Relaxed crystal structures

Ag8PbMg16CdGa6S32 (P1), relaxed in r2SCANh:
{"group": "P1", "cell": {"a": 11.504, "b": 11.516, "c": 10.875, "alpha": 90.01, "beta": 90, "gamma": 90}, "sites": [["Pb", "1a", -0.0007, 0.0013, 0.5006], ["Cd", "1a", 0.2594, 0.9938, 0.2397], ["Ga", "1a", -0.0007, 0.4997, 0.5001], ["Ga", "1a", 0.5008, 0.4999, 0.5002], ["Ga", "1a", 0.251, 0.2537, -0.0013], ["Ga", "1a", 0.7497, 0.7471, -0.0001], ["Ga", "1a", 0.7496, 0.2531, 0], ["Ga", "1a", 0.2498, 0.7466, -0.0013], ["Ag", "1a", -0.0016, 0.0021, -0.0024], ["Ag", "1a", 0.5022, -0.0019, -0.0034], ["Ag", "1a", 0.0006, 0.5001, 0.0006], ["Ag", "1a", 0.4996, 0.5004, 0.0002], ["Ag", "1a", 0.2589, 0.256, 0.5086], ["Ag", "1a", 0.7426, 0.7463, 0.5062], ["Ag", "1a", 0.7422, 0.2535, 0.4932], ["Ag", "1a", 0.2546, 0.7424, 0.4975], ["Mg", "1a", 0.5014, 0.0003, 0.5017], ["Mg", "1a", 0.9973, 0.2566, 0.2437], ["Mg", "1a", 0.0016, 0.7434, 0.2445], ["Mg", "1a", 0.0019, 0.2564, 0.7564], ["Mg", "1a", 0.9977, 0.7437, 0.7557], ["Mg", "1a", 0.5044, 0.2526, 0.2489], ["Mg", "1a", 0.498, 0.7474, 0.248], ["Mg", "1a", 0.4969, 0.2515, 0.7516], ["Mg", "1a", 0.5038, 0.749, 0.7517], ["Mg", "1a", 0.7443, 0.0049, 0.2399], ["Mg", "1a", 0.7448, 0.9951, 0.7609], ["Mg", "1a", 0.2557, 0.0051, 0.7598], ["Mg", "1a", 0.2511, 0.5005, 0.2515], ["Mg", "1a", 0.7494, 0.4995, 0.2515], ["Mg", "1a", 0.7491, 0.5004, 0.7486], ["Mg", "1a", 0.2509, 0.4996, 0.7474], ["S", "1a", 0.1231, 0.1283, 0.3686], ["S", "1a", 0.8755, 0.8766, 0.3647], ["S", "1a", 0.8743, 0.1245, 0.6365], ["S", "1a", 0.1241, 0.8766, 0.6355], ["S", "1a", 0.6187, 0.1184, 0.3664], ["S", "1a", 0.3844, 0.8747, 0.3742], ["S", "1a", 0.3812, 0.1188, 0.6336], ["S", "1a", 0.6203, 0.8812, 0.6342], ["S", "1a", 0.113, 0.6129, 0.3768], ["S", "1a", 0.8859, 0.3863, 0.377], ["S", "1a", 0.8861, 0.6137, 0.6229], ["S", "1a", 0.1128, 0.3867, 0.6234], ["S", "1a", 0.6135, 0.6128, 0.3754], ["S", "1a", 0.3878, 0.3872, 0.3754], ["S", "1a", 0.3887, 0.6126, 0.6258], ["S", "1a", 0.6131, 0.3864, 0.6247], ["S", "1a", 0.3632, 0.3681, 0.8767], ["S", "1a", 0.637, 0.6329, 0.8779], ["S", "1a", 0.6374, 0.3678, 0.1219], ["S", "1a", 0.3625, 0.6336, 0.1222], ["S", "1a", 0.1344, 0.1386, 0.8795], ["S", "1a", 0.8659, 0.8612, 0.8797], ["S", "1a", 0.8657, 0.1385, 0.1202], ["S", "1a", 0.1299, 0.8595, 0.1157], ["S", "1a", 0.3705, 0.1422, 0.116], ["S", "1a", 0.6352, 0.8608, 0.1212], ["S", "1a", 0.6358, 0.1398, 0.8781], ["S", "1a", 0.3646, 0.8607, 0.8782], ["S", "1a", 0.1377, 0.3664, 0.1235], ["S", "1a", 0.8628, 0.6329, 0.1233], ["S", "1a", 0.8631, 0.3674, 0.8771], ["S", "1a", 0.137, 0.6323, 0.8754]]}
